Relaxed structures from a DFT study of a C dangling bond (backed by three Si) near the interface of SiO2 on the polar faces of 4H-SiC (model 3)

They can include metastable forms and reference structures, such as a clean host or a free molecule. Learned potentials proposed many of the starting structures, and made any amorphous part.

A reaction's end (C91H8O62Si119), relaxed in r2SCAN:
280
Lattice="11.0972 0 0 -0.4268 11.089 0 -0.2774 0.1456 26.3739" pbc="T T T"
H 4.869 10.257 0.06
C 4.117 4.504 0.59
C 3.259 7.491 0.563
C 5.579 9.574 0.578
C 0.028 0.058 0.734
C 8.027 0.796 0.654
C 5.013 1.537 0.723
C 10.121 3.021 0.727
C 7.13 3.764 0.665
C 1.137 5.228 0.739
C 6.298 6.721 0.732
C 1.95 2.198 0.766
C 9.277 5.974 0.792
C 0.322 8.178 0.779
C 8.492 8.973 0.808
C 2.393 10.417 0.864
Si 3.699 2.794 1.247
Si 2.854 5.743 1.246
Si 5.024 7.866 1.25
Si 9.764 1.277 1.268
Si 6.741 2.046 1.306
Si 0.71 3.513 1.342
Si 8.834 4.253 1.316
Si 5.865 5.049 1.254
Si 7.949 7.185 1.305
Si -0.13 6.46 1.361
Si 2.019 8.648 1.369
Si 10.211 9.442 1.391
Si 7.196 10.207 1.354
Si 4.046 11.02 1.437
Si 1.585 0.564 1.635
C 9.716 1.282 3.195
C 6.716 2.027 3.196
C 3.707 2.771 3.172
C 0.732 3.508 3.234
C 8.841 4.243 3.213
C 5.846 4.978 3.183
C 2.873 5.739 3.165
C -0.111 6.467 3.247
C 8.009 7.224 3.224
C 4.984 7.963 3.18
C 7.144 10.169 3.223
C 2.023 8.673 3.256
C 10.16 9.431 3.271
C 4.152 10.9 3.257
C 1.595 0.552 3.42
Si 8.428 2.521 3.835
Si 5.429 3.272 3.818
Si 2.444 4.017 3.829
Si 7.557 5.487 3.826
Si 4.58 6.223 3.813
Si 6.707 8.427 3.831
Si 6.306 0.313 3.862
Si 3.311 1.077 3.917
Si 0.291 1.805 3.912
Si 10.548 4.746 3.859
Si 1.596 6.946 3.866
Si 9.704 7.698 3.872
Si 3.724 9.154 3.873
Si 0.747 9.887 3.944
Si 8.865 10.656 3.865
C 6.292 0.298 5.747
C 8.425 2.516 5.735
C 5.431 3.258 5.723
C 2.451 4.007 5.734
C 7.566 5.479 5.73
C 4.576 6.222 5.721
C 6.708 8.433 5.735
C 3.314 1.053 5.787
C 0.306 1.793 5.79
C 10.56 4.745 5.755
C 1.601 6.955 5.761
C 9.71 7.7 5.768
C 3.724 9.178 5.764
C 0.748 9.905 5.818
C 8.856 10.65 5.759
Si 5.856 4.989 6.346
Si 1.593 0.556 6.413
Si 9.699 1.288 6.386
Si 6.713 2.029 6.356
Si 3.732 2.784 6.378
Si 0.745 3.521 6.389
Si 8.851 4.25 6.357
Si 2.879 5.728 6.375
Si -0.107 6.47 6.389
Si 7.996 7.204 6.363
Si 5.004 7.938 6.37
Si 2.027 8.672 6.415
Si 10.13 9.416 6.413
Si 7.146 10.148 6.372
Si 4.16 10.897 6.39
C 6.712 2.021 8.237
C 8.862 4.25 8.241
C 5.853 4.988 8.236
C 1.594 0.556 8.304
C 9.706 1.281 8.262
C 3.724 2.776 8.258
C 0.752 3.516 8.278
C 2.874 5.727 8.268
C -0.099 6.477 8.282
C 8.004 7.205 8.252
C 5.001 7.935 8.261
C 2.025 8.677 8.303
C 10.135 9.422 8.305
C 7.148 10.141 8.26
C 4.154 10.894 8.27
Si 7.146 3.756 8.84
Si 10.978 0.059 8.937
Si 7.999 0.783 8.868
Si 4.995 1.539 8.879
Si 2.031 2.285 8.925
Si 10.136 3.006 8.88
Si 4.145 4.493 8.893
Si 1.172 5.242 8.918
Si 9.29 5.981 8.885
Si 6.3 6.713 8.872
Si 3.298 7.44 8.927
Si 8.434 8.915 8.924
Si 5.436 9.657 8.889
Si 2.448 10.403 8.923
Si 0.319 8.197 8.951
C 7.994 0.77 10.741
C 7.152 3.755 10.704
C 10.974 0.065 10.848
C 4.986 1.536 10.762
C 2.036 2.289 10.833
C 10.139 2.993 10.76
C 4.138 4.491 10.787
C 1.168 5.243 10.819
C 9.309 5.984 10.772
C 6.309 6.715 10.752
C 3.29 7.434 10.838
C 8.446 8.905 10.839
C 5.434 9.65 10.774
C 2.446 10.406 10.817
C 0.327 8.21 10.872
Si 6.713 2.022 11.291
Si 8.871 4.247 11.318
Si 5.866 4.986 11.316
Si 1.598 0.56 11.447
Si 9.658 1.294 11.434
Si 0.731 3.516 11.42
Si 8.015 7.16 11.444
Si 5.015 7.919 11.399
Si 7.146 10.138 11.394
Si 4.163 10.891 11.398
Si 3.752 2.781 11.475
Si 2.864 5.703 11.483
Si -0.095 6.479 11.472
Si 2.041 8.697 11.5
Si 10.14 9.438 11.523
C 6.709 2.001 13.102
C 8.899 4.257 13.14
C 5.851 4.989 13.132
C 1.6 0.591 13.33
C 0.703 3.52 13.301
C 5.021 7.884 13.274
C 7.133 10.113 13.268
C 4.183 10.886 13.281
C 9.606 1.302 13.361
C 2.86 5.678 13.445
C -0.068 6.49 13.393
C 8.021 7.114 13.373
C 2.074 8.724 13.437
C 3.786 2.785 13.455
C 10.148 9.463 13.487
Si 6.316 0.336 13.778
Si 3.355 1.028 13.924
Si 0.233 1.796 13.851
Si 8.277 2.657 13.869
Si 5.642 3.303 13.9
Si 10.508 4.761 13.894
Si 7.53 5.269 13.892
Si 4.628 6.142 13.875
Si 6.733 8.356 13.855
Si 1.646 6.997 14.045
Si 9.709 7.686 14.027
Si 3.848 9.164 13.972
Si 8.771 10.662 14.005
Si 2.382 3.916 14.052
Si 0.801 9.995 14.077
C 7.158 3.731 15.119
O 6.435 0.552 15.395
O 3.419 0.85 15.547
O 0.09 1.859 15.465
O 10.208 4.822 15.525
O 4.858 5.941 15.487
H 9.695 7.653 15.51
O 6.695 8.256 15.481
O 4.216 9.147 15.606
O 8.45 10.672 15.639
O 2.045 3.633 15.687
O 1.78 7.19 15.683
O 1.014 10.242 15.724
H 7.166 3.725 16.204
Si 1.012 2.639 16.533
Si 5.538 8.748 16.505
Si 7.101 11.1 16.456
Si 2.403 0.164 16.602
Si 10.514 4.873 17.11
Si 4.719 6.042 17.085
Si 1.875 6.739 17.235
O 6.29 9.954 17.291
O 1.706 1.438 17.351
O 7.909 1.205 17.454
O -0.002 3.418 17.524
O 3.184 5.847 17.497
O 0.596 5.859 17.507
O 5.199 7.536 17.52
O 5.541 4.871 17.814
O 2.745 10.522 17.806
O 9.325 5.488 18.026
O 1.847 7.84 18.419
Si 7.622 1.656 18.956
O 7.079 3.176 19.017
Si 5.761 4.094 19.213
Si 9.651 6.255 19.446
O 10.525 7.64 19.419
Si 2.618 10.509 19.421
O 4.508 3.149 19.611
O 6.546 0.671 19.682
Si 0.927 8.21 19.715
O 9.022 1.563 19.765
O 1.188 9.82 19.834
O 3.868 9.582 19.898
O 8.208 6.655 20.03
O 3.115 0.913 20.064
O 10.465 5.15 20.333
O 6.01 5.194 20.369
O 5.918 7.843 20.538
Si 3.891 2.164 20.753
Si 6.811 6.525 20.819
Si 4.801 8.905 21.035
O 1.364 7.613 21.166
Si 6.306 0.58 21.296
Si 9.084 1.659 21.372
O 5.069 1.539 21.678
O 2.966 3.041 21.733
O 5.591 10.142 21.749
O 9.425 3.166 21.792
Si 10.395 4.453 21.79
O 10.173 0.649 21.993
O 7.644 1.188 21.977
O 3.825 8.104 22.032
O 2.777 5.686 22.105
Si 2.47 7.267 22.297
O 0.721 4.064 22.416
O 7.169 6.348 22.391
Si 2.318 4.22 22.618
O 9.706 5.525 22.756
O 8.892 9.592 23.255
Si 8.326 5.942 23.437
Si 9.561 11.055 23.437
O 2.015 7.634 23.848
O -0.068 11.062 24.111
O 2.731 4.132 24.196
O 8.794 7.214 24.312
O 6.562 8.516 24.256
O 9.054 0.815 24.444
Si 8.169 8.67 24.37
O 7.849 4.821 24.47
O 5.303 4.137 24.591
O 6.038 10.997 24.638
O 7.087 2.377 24.668
O 4.034 6.371 24.704
O 4.048 9.046 24.651
Si 3.179 7.706 25.033
Si 5.543 9.496 25.027
Si 3.929 4.803 25.094
Si 7.613 0.957 25.168
Si 6.774 3.861 25.186
Si 0.841 0.43 25.569
O 1.356 2.005 25.715
O 8.462 9.422 25.765
O 1.789 10.61 25.813
H 4.708 1.619 26
H 9.881 3.197 26.003
H 0.799 5.359 26.014
H 9.034 6.121 26.078
H 0.05 8.325 26.055

A reaction's end (C91H8O62Si119), relaxed in r2SCAN:
280
Lattice="11.0972 0 0 -0.4268 11.089 0 -0.2774 0.1456 26.3739" pbc="T T T"
C 4.121 4.499 0.596
C 3.271 7.488 0.58
C 0.036 0.055 0.739
C 8.03 0.791 0.662
C 5.027 1.528 0.689
C 1.957 2.186 0.743
C 10.127 3.015 0.719
C 7.133 3.767 0.668
C 1.152 5.223 0.735
C 5.507 9.648 0.667
C 9.296 5.97 0.783
C 6.31 6.711 0.75
C 0.331 8.175 0.782
C 8.508 8.986 0.811
C 2.413 10.412 0.832
Si 3.714 2.755 1.225
Si 9.77 1.266 1.265
Si 6.736 2.03 1.3
Si 0.724 3.5 1.326
Si 8.847 4.245 1.312
Si 5.848 4.984 1.295
Si 2.863 5.742 1.256
Si 8.027 7.206 1.334
Si 5.01 7.944 1.291
Si 4.187 10.887 1.273
Si -0.107 6.459 1.358
Si 2.026 8.66 1.365
Si 10.227 9.448 1.397
Si 7.172 10.187 1.36
Si 1.623 0.546 1.611
C 9.728 1.277 3.192
C 6.726 2.023 3.19
C 3.721 2.762 3.156
C 0.745 3.5 3.22
C 8.853 4.238 3.207
C 5.857 4.982 3.186
C 2.883 5.731 3.169
C -0.099 6.461 3.243
C 8.015 7.218 3.221
C 5.008 7.942 3.189
C 7.163 10.164 3.232
C 4.167 10.889 3.19
C 2.038 8.667 3.253
C 10.175 9.427 3.275
C 1.612 0.544 3.401
Si 6.299 0.299 3.841
Si 8.438 2.51 3.829
Si 5.435 3.257 3.811
Si 2.457 4.002 3.82
Si 7.575 5.476 3.829
Si 4.582 6.216 3.823
Si 6.722 8.433 3.84
Si 3.343 1.049 3.877
Si 0.309 1.794 3.898
Si 10.564 4.737 3.852
Si 1.609 6.945 3.864
Si 9.724 7.697 3.871
Si 3.741 9.17 3.853
Si 0.766 9.887 3.937
Si 8.878 10.654 3.865
C 6.3 0.295 5.735
C 8.436 2.512 5.729
C 5.442 3.256 5.713
C 2.462 4 5.726
C 10.572 4.74 5.748
C 7.577 5.476 5.727
C 4.586 6.217 5.722
C 6.721 8.428 5.736
C 3.739 9.173 5.75
C 3.329 1.046 5.765
C 0.32 1.788 5.779
C 1.611 6.951 5.757
C 9.719 7.695 5.763
C 0.76 9.901 5.811
C 8.868 10.648 5.758
Si 6.723 2.023 6.345
Si 5.865 4.984 6.344
Si 1.61 0.553 6.4
Si 9.712 1.285 6.379
Si 3.741 2.774 6.364
Si 0.757 3.514 6.38
Si 8.863 4.244 6.352
Si 2.887 5.721 6.37
Si -0.096 6.465 6.384
Si 8.007 7.2 6.364
Si 5.014 7.936 6.367
Si 2.041 8.669 6.405
Si 10.143 9.415 6.408
Si 7.156 10.149 6.366
Si 4.171 10.894 6.378
C 6.721 2.019 8.229
C 3.734 2.772 8.247
C 8.871 4.248 8.235
C 5.863 4.985 8.232
C 8.013 7.202 8.249
C 1.605 0.554 8.295
C 9.716 1.28 8.256
C 0.762 3.513 8.271
C 2.883 5.724 8.263
C -0.09 6.475 8.276
C 5.01 7.933 8.257
C 2.035 8.675 8.296
C 10.145 9.419 8.3
C 7.157 10.14 8.255
C 4.163 10.891 8.261
Si 7.156 3.753 8.834
Si 10.989 0.057 8.929
Si 8.008 0.782 8.861
Si 5.004 1.536 8.87
Si 2.041 2.283 8.917
Si 10.146 3.003 8.874
Si 4.153 4.489 8.886
Si 1.18 5.239 8.912
Si 9.299 5.979 8.88
Si 6.308 6.712 8.867
Si 3.307 7.438 8.921
Si 0.329 8.196 8.944
Si 8.443 8.915 8.919
Si 5.445 9.657 8.883
Si 2.458 10.402 8.916
C 8.001 0.77 10.735
C 7.16 3.755 10.699
C 6.316 6.715 10.747
C 10.982 0.065 10.841
C 4.993 1.535 10.755
C 2.043 2.289 10.827
C 10.147 2.993 10.754
C 4.145 4.49 10.781
C 1.175 5.242 10.813
C 9.316 5.984 10.767
C 3.298 7.434 10.832
C 8.454 8.906 10.834
C 5.441 9.65 10.769
C 2.454 10.407 10.811
C 0.335 8.21 10.866
Si 6.72 2.022 11.286
Si 8.878 4.247 11.313
Si 5.873 4.986 11.31
Si 1.605 0.56 11.441
Si 9.665 1.293 11.428
Si 0.738 3.517 11.414
Si 8.022 7.16 11.439
Si 5.022 7.92 11.393
Si 7.153 10.139 11.39
Si 4.17 10.892 11.393
Si 3.759 2.78 11.469
Si 2.871 5.703 11.477
Si -0.088 6.479 11.466
Si 2.048 8.698 11.494
Si 10.148 9.438 11.517
C 6.715 2.002 13.097
C 8.904 4.259 13.135
C 5.856 4.991 13.127
C 1.605 0.593 13.325
C 0.708 3.522 13.295
C 5.027 7.886 13.268
C 7.139 10.115 13.265
C 4.189 10.888 13.277
C 9.612 1.304 13.355
C 2.864 5.681 13.438
C -0.063 6.492 13.387
C 8.026 7.115 13.368
C 2.08 8.727 13.431
C 3.791 2.786 13.451
C 10.153 9.465 13.483
Si 6.322 0.338 13.776
Si 0.239 1.799 13.846
Si 6.739 8.357 13.85
Si 3.36 1.029 13.921
Si 8.283 2.658 13.864
Si 5.647 3.305 13.895
Si 10.512 4.764 13.89
Si 7.535 5.27 13.886
Si 4.632 6.144 13.867
Si 2.387 3.919 14.046
Si 1.65 7.001 14.039
Si 9.714 7.688 14.021
Si 3.853 9.166 13.967
Si 8.777 10.666 14.003
Si 0.806 9.998 14.072
C 7.163 3.733 15.114
O 6.442 0.558 15.393
O 3.423 0.85 15.545
O 0.091 1.869 15.46
O 10.207 4.829 15.521
O 4.853 5.944 15.48
H 9.701 7.655 15.504
O 6.7 8.257 15.476
O 4.221 9.149 15.601
O 8.454 10.682 15.639
O 2.049 3.642 15.681
O 1.775 7.2 15.677
O 1.015 10.247 15.719
H 7.17 3.726 16.199
Si 1.013 2.65 16.527
Si 5.543 8.75 16.5
Si 7.105 11.106 16.457
Si 2.401 0.171 16.599
Si 10.51 4.884 17.107
Si 4.708 6.048 17.077
Si 1.864 6.756 17.231
O 1.706 1.449 17.344
O 6.294 9.955 17.286
O 7.907 1.206 17.467
O 0.002 3.431 17.52
O 0.584 5.877 17.504
O 3.174 5.865 17.493
O 5.202 7.537 17.513
O 5.515 4.865 17.801
O 2.732 10.533 17.813
O 9.319 5.491 18.029
O 1.835 7.854 18.418
Si 7.605 1.668 18.964
O 7.043 3.181 19.015
Si 5.729 4.103 19.209
Si 9.63 6.268 19.448
O 10.513 7.647 19.426
Si 2.589 10.53 19.427
O 4.472 3.172 19.627
O 6.533 0.68 19.692
Si 0.915 8.219 19.717
O 9.001 1.607 19.783
O 1.163 9.83 19.835
O 3.841 9.615 19.92
O 8.183 6.675 20.019
O 3.073 0.937 20.065
O 5.983 5.218 20.349
O 10.428 5.169 20.354
O 5.888 7.873 20.511
Si 3.853 2.18 20.762
Si 6.776 6.554 20.793
Si 4.784 8.933 21.044
O 1.364 7.622 21.167
Si 6.284 0.6 21.305
Si 9.057 1.69 21.391
O 5.033 1.547 21.678
O 2.925 3.048 21.753
O 9.415 3.189 21.833
Si 10.36 4.494 21.82
O 5.585 10.159 21.759
O 10.133 0.659 22.002
O 7.61 1.232 21.987
O 3.821 8.124 22.049
O 2.797 5.696 22.091
Si 2.472 7.274 22.296
O 0.697 4.138 22.447
O 7.108 6.39 22.375
Si 2.299 4.251 22.625
O 9.649 5.57 22.772
O 8.738 9.638 23.251
Si 8.261 6 23.429
Si 9.503 11.057 23.441
O 2.015 7.598 23.856
O -0.125 11.016 24.11
O 2.71 4.187 24.207
O 8.669 7.28 24.309
Si 8.058 8.743 24.417
O 9.033 0.834 24.461
O 7.78 4.908 24.491
O 6.451 8.619 24.516
O 5.285 4.141 24.6
O 7.14 2.431 24.657
O 3.96 9.115 24.68
O 5.962 11.105 24.658
O 4.078 6.41 24.751
Si 3.167 7.735 25.045
Si 3.92 4.826 25.103
Si 7.594 0.993 25.184
Si 6.762 3.88 25.19
Si 5.385 9.677 25.185
Si 0.822 0.392 25.557
O 1.362 1.967 25.695
O 8.541 9.442 25.785
O 1.746 10.548 25.781
H 4.757 1.656 25.964
H 9.883 3.184 25.994
H 0.821 5.363 26.009
H 6.051 6.855 26.029
H 9.054 6.13 26.068
H 0.053 8.333 26.058

A reaction's end (C91H8O62Si119), relaxed in r2SCAN:
280
Lattice="11.0972 0 0 -0.4268 11.089 0 -0.2774 0.1456 26.3739" pbc="T T T"
C 3.855 4.401 0.448
H 4.932 4.637 0.485
C 3.29 7.47 0.577
C 0.036 0.042 0.747
C 8.028 0.795 0.68
C 5.037 1.529 0.699
C 10.146 2.999 0.728
C 7.171 3.773 0.696
C 5.515 9.637 0.672
C 1.934 2.155 0.766
C 1.124 5.22 0.752
C 9.305 5.974 0.793
C 6.354 6.753 0.757
C 0.346 8.172 0.793
C 8.522 8.998 0.815
C 2.423 10.407 0.837
Si 3.678 2.697 1.227
Si 2.827 5.755 1.248
Si 9.773 1.254 1.275
Si 6.744 2.033 1.326
Si 0.73 3.49 1.348
Si 8.905 4.244 1.325
Si 8.022 7.224 1.311
Si 5.06 7.909 1.285
Si 4.203 10.874 1.278
Si -0.111 6.464 1.377
Si 2.049 8.651 1.368
Si 10.237 9.441 1.406
Si 7.176 10.183 1.367
Si 6.251 5.165 1.458
Si 1.616 0.52 1.625
C 9.741 1.277 3.202
C 6.741 2.023 3.208
C 3.736 2.764 3.155
C 0.761 3.498 3.236
C 8.879 4.241 3.223
C 5.89 4.979 3.24
C 2.906 5.725 3.164
C 8.052 7.23 3.237
C 5.018 7.951 3.204
C 7.177 10.164 3.242
C 4.181 10.89 3.197
C -0.081 6.463 3.26
C 2.055 8.666 3.259
C 10.192 9.429 3.285
C 1.626 0.542 3.413
Si 8.456 2.511 3.843
Si 5.452 3.247 3.824
Si 2.474 4.002 3.826
Si 4.598 6.233 3.83
Si 6.739 8.43 3.848
Si 6.314 0.295 3.851
Si 3.357 1.046 3.884
Si 0.324 1.791 3.91
Si 10.588 4.74 3.871
Si 7.63 5.5 3.876
Si 1.629 6.945 3.87
Si 9.745 7.704 3.89
Si 3.758 9.17 3.863
Si 0.782 9.884 3.948
Si 8.891 10.652 3.874
C 6.315 0.295 5.745
C 8.452 2.515 5.741
C 5.455 3.256 5.723
C 2.478 4.002 5.732
C 4.601 6.218 5.73
C 6.737 8.429 5.748
C 3.343 1.048 5.771
C 0.334 1.788 5.79
C 10.589 4.742 5.763
C 7.6 5.48 5.757
C 1.63 6.951 5.765
C 9.74 7.699 5.782
C 3.753 9.177 5.762
C 0.776 9.901 5.822
C 8.883 10.648 5.768
Si 1.626 0.554 6.408
Si 9.727 1.285 6.389
Si 6.737 2.022 6.356
Si 3.755 2.775 6.373
Si 0.774 3.514 6.39
Si 8.884 4.242 6.371
Si 5.879 4.986 6.354
Si 2.903 5.722 6.379
Si -0.077 6.468 6.397
Si 8.027 7.21 6.381
Si 5.029 7.939 6.375
Si 2.057 8.671 6.415
Si 10.159 9.418 6.42
Si 7.171 10.149 6.376
Si 4.185 10.896 6.388
C 6.734 2.021 8.238
C 8.887 4.249 8.249
C 5.877 4.987 8.241
C 1.619 0.555 8.302
C 9.73 1.282 8.265
C 3.747 2.774 8.255
C 0.776 3.514 8.28
C 2.897 5.725 8.271
C -0.075 6.476 8.287
C 8.028 7.206 8.263
C 5.023 7.934 8.265
C 2.049 8.675 8.304
C 10.159 9.422 8.31
C 7.17 10.142 8.264
C 4.176 10.894 8.27
Si 7.169 3.755 8.844
Si -0.095 0.059 8.938
Si 8.021 0.784 8.87
Si 5.017 1.538 8.879
Si 2.055 2.284 8.925
Si 10.161 3.004 8.884
Si 4.166 4.491 8.895
Si 1.195 5.24 8.921
Si 9.314 5.982 8.891
Si 6.321 6.714 8.877
Si 3.32 7.439 8.929
Si 8.456 8.919 8.93
Si 5.458 9.659 8.891
Si 2.471 10.403 8.923
Si 0.343 8.198 8.954
C 8.012 0.772 10.742
C 7.171 3.757 10.707
C -0.104 0.068 10.847
C 5.005 1.538 10.762
C 2.056 2.291 10.832
C 10.159 2.995 10.762
C 4.156 4.492 10.789
C 1.187 5.244 10.82
C 9.328 5.986 10.776
C 6.328 6.717 10.755
C 3.309 7.435 10.84
C 8.464 8.908 10.843
C 5.453 9.653 10.775
C 2.465 10.408 10.818
C 0.346 8.213 10.874
Si 6.732 2.025 11.293
Si 8.889 4.249 11.319
Si 5.884 4.988 11.319
Si 1.616 0.562 11.445
Si 9.676 1.295 11.434
Si 0.751 3.518 11.42
Si 8.033 7.162 11.447
Si 5.033 7.922 11.4
Si 7.163 10.141 11.397
Si 4.181 10.894 11.398
Si 3.771 2.783 11.476
Si 2.881 5.705 11.485
Si -0.076 6.482 11.473
Si 2.059 8.699 11.502
Si 10.158 9.441 11.523
C 6.724 2.005 13.103
C 8.914 4.261 13.141
C 5.865 4.994 13.136
C 1.614 0.595 13.325
C 0.719 3.524 13.299
C 5.036 7.891 13.273
C 7.147 10.118 13.271
C 4.197 10.891 13.28
C 9.621 1.306 13.358
C 2.873 5.684 13.447
C -0.053 6.494 13.392
C 8.036 7.117 13.376
C 2.088 8.728 13.439
C 3.8 2.79 13.457
C 10.16 9.467 13.485
Si 6.329 0.34 13.779
Si 0.247 1.801 13.848
Si 3.367 1.032 13.92
Si 8.293 2.66 13.87
Si 5.656 3.308 13.902
Si 10.523 4.765 13.89
Si 7.546 5.272 13.894
Si 4.64 6.149 13.871
Si 6.748 8.36 13.856
Si 9.724 7.69 14.027
Si 3.862 9.17 13.971
Si 8.785 10.669 14.007
Si 2.395 3.921 14.055
Si 1.658 7.002 14.051
Si 0.81 10 14.069
C 7.174 3.735 15.12
O 6.444 0.559 15.396
O 3.423 0.854 15.543
O 0.096 1.868 15.46
O 10.224 4.83 15.518
O 4.855 5.961 15.483
H 9.713 7.659 15.51
O 6.709 8.264 15.483
O 4.231 9.156 15.604
O 8.462 10.689 15.642
O 2.05 3.644 15.69
O 1.773 7.193 15.691
O 1.004 10.252 15.713
H 7.182 3.73 16.206
Si 1.011 2.651 16.533
Si 5.551 8.76 16.505
Si 7.111 11.113 16.459
Si 2.395 0.172 16.587
Si 10.509 4.883 17.105
Si 4.719 6.064 17.08
Si 1.865 6.748 17.247
O 1.706 1.448 17.345
O 6.303 9.963 17.292
O 7.904 1.218 17.462
O -0.013 3.423 17.52
O 0.597 5.852 17.522
O 3.188 5.875 17.509
O 5.207 7.552 17.52
O 5.551 4.887 17.785
O 2.728 10.509 17.781
O 9.3 5.515 17.983
O 1.814 7.843 18.436
Si 7.595 1.669 18.961
O 7.072 3.197 19.016
Si 5.747 4.109 19.185
Si 9.574 6.296 19.406
O 10.467 7.668 19.39
Si 2.56 10.521 19.389
O 4.49 3.153 19.538
O 6.499 0.698 19.676
Si 0.864 8.242 19.703
O 8.98 1.567 19.791
O 1.115 9.855 19.784
O 3.792 9.597 19.903
O 3.062 0.933 20
O 8.119 6.705 19.954
O 5.956 5.213 20.347
O 10.341 5.193 20.325
O 5.832 7.873 20.51
Si 3.837 2.186 20.672
Si 6.739 6.565 20.775
Si 4.729 8.933 21.039
O 1.278 7.691 21.181
Si 6.235 0.609 21.289
Si 9.007 1.69 21.396
O 4.989 1.575 21.64
O 2.869 3.09 21.581
O 5.519 10.172 21.743
O 9.298 3.214 21.798
Si 10.273 4.495 21.778
O 10.111 0.706 22.03
O 7.564 1.214 21.988
O 2.679 5.728 22.029
O 3.76 8.129 22.041
O 0.62 4.085 22.335
O 7.103 6.415 22.347
Si 2.394 7.307 22.291
Si 2.215 4.247 22.479
O 9.621 5.563 22.777
O 8.752 9.651 23.257
Si 8.232 6.018 23.424
Si 9.489 11.079 23.457
O 1.972 7.625 23.86
O 2.647 4.104 24.043
O -0.135 11.038 24.119
O 8.672 7.289 24.3
Si 8.056 8.749 24.414
O 9.007 0.849 24.473
O 7.716 4.927 24.468
O 6.453 8.652 24.455
O 7.118 2.455 24.709
O 5.217 4.097 24.655
O 3.981 6.349 24.684
O 3.965 9.086 24.683
O 5.933 11.119 24.685
Si 3.792 4.769 24.97
Si 3.156 7.716 25.034
Si 7.57 1.004 25.201
Si 6.722 3.915 25.207
Si 5.39 9.659 25.186
Si 0.821 0.389 25.567
O 1.353 1.966 25.715
O 8.531 9.45 25.786
O 1.75 10.552 25.786
H 4.776 1.654 25.974
H 9.903 3.176 26.004
H 0.789 5.362 26.027
H 9.066 6.132 26.077
H 0.06 8.323 26.068
